Relaxed structures: R-3 Ba2BiSbO6(11-20) on Pm-3m BaZrO3(110)

1 cell of Ba2BiSbO6(11-20) on 2 of BaZrO3(110), with [1-10-1] along [1-10]; the film is strained by −0.9% and −2.2% in the plane and +1.4% along its normal. The learned potential PET-MAD placed the film on the substrate, for up to three pairs of terminations. DFT then relaxed up to 6 Å on each side of the interface, with the rest of the substrate held and the rest of the film rigid, and the same atoms of each slab alone.

The interface (26 Ba, 6 Bi, 78 O, 6 Sb and 14 Zr atoms), relaxed in r2SCAN+rVV10:
130
Lattice="0 5.9322 0 -8.3894 0 0 0 0 51.84" pbc="T T F"
O -6.289 4.788 6.751
O -2.095 4.788 6.751
Ba -8.388 0.053 7.745
Ba -4.193 0.053 7.745
O -8.386 2.798 7.693
O -4.192 2.798 7.693
Zr -6.291 3.191 7.817
Zr -2.096 3.191 7.817
O -6.291 1.334 9.139
O -2.096 1.334 9.139
O -6.294 4.259 9.465
O -2.099 4.259 9.465
Zr -6.292 0.036 10.749
Zr -2.097 0.036 10.749
O -4.194 5.914 10.747
O 0.001 5.914 10.747
Ba -4.194 2.973 10.795
Ba 0.001 2.973 10.795
O -6.292 1.483 12.247
O -2.097 1.483 12.247
O -6.292 4.449 12.247
O -2.097 4.449 12.247
Ba -4.195 0 13.73
Ba 0 0 13.73
Zr -6.292 2.966 13.73
O -4.195 2.966 13.73
Zr -2.097 2.966 13.73
O 0 2.966 13.73
O -6.292 1.483 15.213
O -2.097 1.483 15.213
O -6.292 4.449 15.213
O -2.097 4.449 15.213
Zr -6.292 0 16.696
O -4.195 0 16.696
Zr -2.097 0 16.696
O 0 0 16.696
Ba -4.195 2.966 16.696
Ba 0 2.966 16.696
O -6.292 1.483 18.179
O -2.097 1.483 18.179
O -6.292 4.449 18.179
O -2.097 4.449 18.179
Ba -4.195 0 19.662
Ba 0 0 19.662
Zr -6.292 2.966 19.662
O -4.195 2.966 19.662
Zr -2.097 2.966 19.662
O 0 2.966 19.662
O -6.292 1.483 21.145
O -2.097 1.483 21.145
O -6.292 4.449 21.145
O -2.097 4.449 21.145
O -8.384 0.013 22.578
Zr -6.301 0.003 22.631
Ba -4.19 2.968 22.63
Ba -0.004 2.965 22.623
Zr -2.091 5.928 22.625
O -4.202 5.925 22.664
O -2.027 4.413 24.049
O -6.34 1.5 24.124
O -2.058 1.45 24.124
O -6.364 4.459 24.146
O -4.214 2.995 25.452
Ba -4.183 0.005 25.597
Zr -6.282 2.965 25.607
Zr -2.106 2.973 25.585
Ba -0.011 5.928 25.553
O -8.376 2.941 25.701
O -2.198 4.495 26.946
O -6.139 1.431 27.102
O -2.257 1.611 27.102
O -6.199 4.467 27.144
O -8.25 0.059 28.248
Sb -6.323 0.007 28.557
Bi -2.087 0.001 28.62
Ba -8.387 2.961 28.599
Ba -4.214 2.975 28.62
O -4.381 5.893 28.757
O -6.46 1.448 29.928
O -6.529 4.572 29.987
O -1.796 4.234 30.224
O -1.895 1.469 30.455
O -4.041 3.01 31.346
Ba -4.159 0.016 31.647
Bi -6.287 2.96 31.703
Sb -2.084 2.973 31.711
Ba -0.006 5.915 31.698
O -0.13 2.944 32.076
O -2.3 4.488 32.983
O -2.353 1.703 33.214
O -6.044 1.284 33.253
O -6.089 4.431 33.484
O -8.24 0.005 34.432
Sb -6.294 0.01 34.772
Bi -2.099 0.011 34.772
Ba -8.377 2.986 34.762
Ba -4.211 2.97 34.782
O -4.346 0.01 35.107
O -6.494 1.522 36.06
O -1.849 4.25 36.33
O -6.548 4.669 36.29
O -1.894 1.465 36.56
O -4.046 2.971 37.509
Ba -4.183 0.019 37.839
Bi -6.294 2.977 37.849
Sb -2.099 2.976 37.849
Ba -0.016 0.004 37.859
O -0.152 2.976 38.184
O -2.3 4.488 39.136
O -6.044 1.284 39.407
O -2.353 1.703 39.367
O -6.089 4.431 39.637
O -8.212 0.075 40.632
Ba -4.277 2.938 40.921
Ba -8.22 2.971 40.91
Bi -2.094 5.907 40.9
Sb -6.263 0 40.955
O -4.302 5.906 41.203
O -2.002 3.871 42.118
O -6.358 1.602 42.213
O -6.47 4.644 42.409
O -2.039 1.006 43.141
O -4.045 2.676 43.704
Sb -2.078 2.854 43.778
O -0.124 2.676 43.917
Ba -4.221 5.614 43.978
Ba -8.362 5.608 44.099
Bi -6.283 2.559 44.197
O -2.14 4.281 45.026
O -6.26 0.731 45.088

The strained slab of R-3 Ba2BiSbO6(11-20) alone (12 Ba, 6 Bi, 36 O and 6 Sb atoms), relaxed in r2SCAN+rVV10:
60
Lattice="0 5.9322 0 -8.3894 0 0 0 0 30.72" pbc="T T F"
O -2.133 2.262 6.608
O -6.26 4.657 6.643
Bi -2.112 0.431 7.482
Ba -0.028 3.314 7.594
Ba -4.177 3.313 7.703
O -8.274 0.288 7.791
Sb -6.316 0.13 7.907
O -4.347 0.281 7.986
O -6.346 1.979 8.527
O -1.943 4.286 9.272
O -2.046 1.393 9.456
O -6.394 5.024 9.557
O -4.101 3.01 10.485
Sb -2.138 2.99 10.72
Ba -0.174 0.024 10.763
Ba -4.118 0.051 10.752
Bi -6.299 3.019 10.784
O -0.187 2.911 11.025
O -2.303 4.487 12.033
O -6.047 1.283 12.303
O -2.356 1.702 12.264
O -6.093 4.43 12.534
O -8.244 0.004 13.482
Sb -6.297 0.009 13.822
Bi -2.102 0.01 13.822
Ba -8.381 2.985 13.812
Ba -4.214 2.969 13.832
O -4.35 0.009 14.157
O -6.498 1.521 15.109
O -6.551 4.668 15.34
O -1.852 4.249 15.38
O -1.898 1.464 15.61
O -4.049 2.97 16.559
Ba -4.186 0.019 16.889
Ba -0.019 0.003 16.909
Bi -6.297 2.977 16.898
Sb -2.102 2.975 16.898
O -0.155 2.975 17.233
O -2.303 4.487 18.186
O -2.356 1.702 18.417
O -6.047 1.283 18.456
O -6.093 4.43 18.687
O -8.215 0.074 19.682
Bi -2.098 5.906 19.95
Ba -4.28 2.937 19.971
Ba -8.224 2.971 19.96
Sb -6.266 5.931 20.005
O -4.306 5.906 20.252
O -2.005 3.871 21.168
O -6.361 1.601 21.263
O -6.473 4.643 21.459
O -2.043 1.005 22.191
O -4.048 2.675 22.754
Sb -2.081 2.853 22.828
O -0.127 2.675 22.967
Ba -4.224 5.613 23.028
Ba -8.365 5.607 23.149
Bi -6.286 2.558 23.247
O -6.263 0.73 24.137
O -2.143 4.28 24.075

The interface (26 Ba, 6 Bi, 78 O, 6 Sb and 14 Zr atoms), relaxed in r2SCAN+rVV10:
130
Lattice="0 5.9322 0 -8.3894 0 0 0 0 51.84" pbc="T T F"
O -6.289 4.788 6.722
O -2.095 4.788 6.722
Ba -8.388 0.053 7.716
Ba -4.193 0.053 7.716
O -8.386 2.798 7.664
O -4.192 2.798 7.664
Zr -6.291 3.191 7.789
Zr -2.096 3.191 7.789
O -6.291 1.334 9.111
O -2.096 1.334 9.111
O -6.294 4.259 9.436
O -2.099 4.259 9.436
Zr -6.292 0.036 10.72
Zr -2.097 0.036 10.72
O -4.194 5.914 10.719
O 0.001 5.914 10.719
Ba -4.194 2.973 10.766
Ba 0.001 2.973 10.766
O -6.292 1.483 12.218
O -2.097 1.483 12.218
O -6.292 4.449 12.218
O -2.097 4.449 12.218
Ba -4.195 0 13.701
Ba 0 0 13.701
Zr -6.292 2.966 13.701
O -4.195 2.966 13.701
Zr -2.097 2.966 13.701
O 0 2.966 13.701
O -6.292 1.483 15.184
O -2.097 1.483 15.184
O -6.292 4.449 15.184
O -2.097 4.449 15.184
Zr -6.292 0 16.667
O -4.195 0 16.667
Zr -2.097 0 16.667
O 0 0 16.667
Ba -4.195 2.966 16.667
Ba 0 2.966 16.667
O -6.292 1.483 18.15
O -2.097 1.483 18.15
O -6.292 4.449 18.15
O -2.097 4.449 18.15
Ba -4.195 0 19.633
Ba 0 0 19.633
Zr -6.292 2.966 19.633
O -4.195 2.966 19.633
Zr -2.097 2.966 19.633
O 0 2.966 19.633
O -6.292 1.483 21.116
O -2.097 1.483 21.116
O -6.292 4.449 21.116
O -2.097 4.449 21.116
O -8.384 0 22.547
Zr -2.091 0.003 22.593
Ba -4.191 2.967 22.597
Ba -0.005 2.967 22.591
Zr -6.302 5.931 22.6
O -4.202 5.931 22.64
O -2.036 1.504 24.037
O -6.356 1.477 24.117
O -6.361 4.438 24.098
O -2.038 4.468 24.079
O -4.215 2.969 25.413
Ba -0.012 0.004 25.52
Zr -6.281 2.969 25.576
Zr -2.106 2.963 25.553
Ba -4.184 5.93 25.564
O -8.376 2.966 25.683
O -2.241 1.473 26.948
O -2.24 4.357 27.044
O -6.163 1.468 27.113
O -6.154 4.503 27.079
O -8.248 5.926 28.211
Sb -6.321 0.003 28.528
Bi -2.088 0.01 28.588
Ba -8.388 2.981 28.567
Ba -4.209 2.965 28.585
O -4.38 0.01 28.747
O -6.496 4.505 29.907
O -6.511 1.38 29.953
O -1.802 1.706 30.196
O -1.88 4.471 30.426
O -4.04 2.946 31.314
Ba -4.158 5.928 31.616
Ba -0.003 0.031 31.666
Bi -6.288 2.986 31.669
Sb -2.083 2.971 31.681
O -0.129 2.988 32.051
O -2.3 1.457 32.954
O -2.354 4.241 33.185
O -6.044 4.66 33.224
O -6.09 1.514 33.455
O -8.241 0.008 34.403
Sb -6.294 0.002 34.743
Bi -2.099 0.001 34.743
Ba -8.378 2.959 34.733
Ba -4.211 2.974 34.753
O -4.347 0.002 35.078
O -6.495 4.423 36.031
O -6.548 1.275 36.261
O -1.85 1.694 36.301
O -1.895 4.48 36.531
O -4.046 2.974 37.48
Ba -0.017 0.008 37.83
Bi -6.294 2.967 37.819
Sb -2.099 2.968 37.82
Ba -4.183 5.925 37.81
O -0.152 2.969 38.155
O -2.3 1.457 39.107
O -2.354 4.241 39.338
O -6.044 4.66 39.377
O -6.09 1.514 39.608
O -8.21 0.019 40.612
Sb -6.257 0.013 40.923
Ba -8.217 2.95 40.906
Ba -4.291 2.961 40.933
Bi -2.09 5.86 40.873
O -4.295 0.016 41.179
O -1.987 3.875 42.146
O -6.421 1.501 42.308
O -6.41 4.531 42.262
O -2.009 1.002 43.136
O -4.04 2.654 43.699
Sb -2.07 2.84 43.797
O -0.113 2.701 43.952
Ba -8.337 5.575 44.049
Ba -4.201 5.601 43.958
Bi -6.278 2.507 44.238
O -2.149 4.284 45.026
O -6.25 0.679 45.116

The strained slab of R-3 Ba2BiSbO6(11-20) alone (12 Ba, 6 Bi, 36 O and 6 Sb atoms), relaxed in r2SCAN+rVV10:
60
Lattice="0 5.9322 0 -8.3894 0 0 0 0 30.72" pbc="T T F"
O -2.135 2.295 6.547
O -6.254 4.644 6.608
Bi -2.113 0.465 7.414
Ba -0.052 3.331 7.621
O -8.283 0.256 7.746
Ba -4.191 3.312 7.69
Sb -6.32 0.129 7.856
O -4.349 0.295 7.95
O -6.368 1.971 8.487
O -1.99 1.484 9.33
O -2.003 4.387 9.392
O -6.394 5.007 9.497
O -4.106 2.962 10.478
Ba -4.101 0.021 10.707
Ba -0.175 0.034 10.732
Sb -2.142 2.964 10.725
Bi -6.298 3.055 10.782
O -0.186 2.966 11.008
O -2.301 1.46 12.033
O -2.354 4.245 12.264
O -6.045 4.664 12.303
O -6.09 1.517 12.534
O -8.242 0.011 13.482
Sb -6.295 0.005 13.822
Bi -2.1 0.004 13.822
Ba -8.379 2.962 13.812
Ba -4.212 2.978 13.832
O -4.348 0.005 14.157
O -6.496 4.426 15.11
O -6.549 1.278 15.34
O -1.85 1.698 15.38
O -1.896 4.483 15.61
O -4.047 2.977 16.559
Ba -0.017 0.011 16.909
Bi -6.295 2.97 16.898
Sb -2.1 2.971 16.899
Ba -4.184 5.928 16.889
O -0.153 2.972 17.234
O -2.301 1.46 18.186
O -2.354 4.245 18.417
O -6.045 4.664 18.457
O -6.09 1.517 18.687
O -8.211 0.022 19.691
Sb -6.257 0.016 20.002
Ba -8.218 2.953 19.985
Ba -4.292 2.964 20.012
Bi -2.091 5.863 19.953
O -4.296 0.019 20.258
O -1.988 3.878 21.225
O -6.411 4.534 21.341
O -6.422 1.504 21.387
O -2.009 1.005 22.215
O -4.04 2.657 22.778
Sb -2.071 2.843 22.876
O -0.113 2.704 23.031
Ba -4.202 5.604 23.037
Ba -8.338 5.578 23.128
Bi -6.278 2.51 23.317
O -2.15 4.287 24.105
O -6.25 0.682 24.195
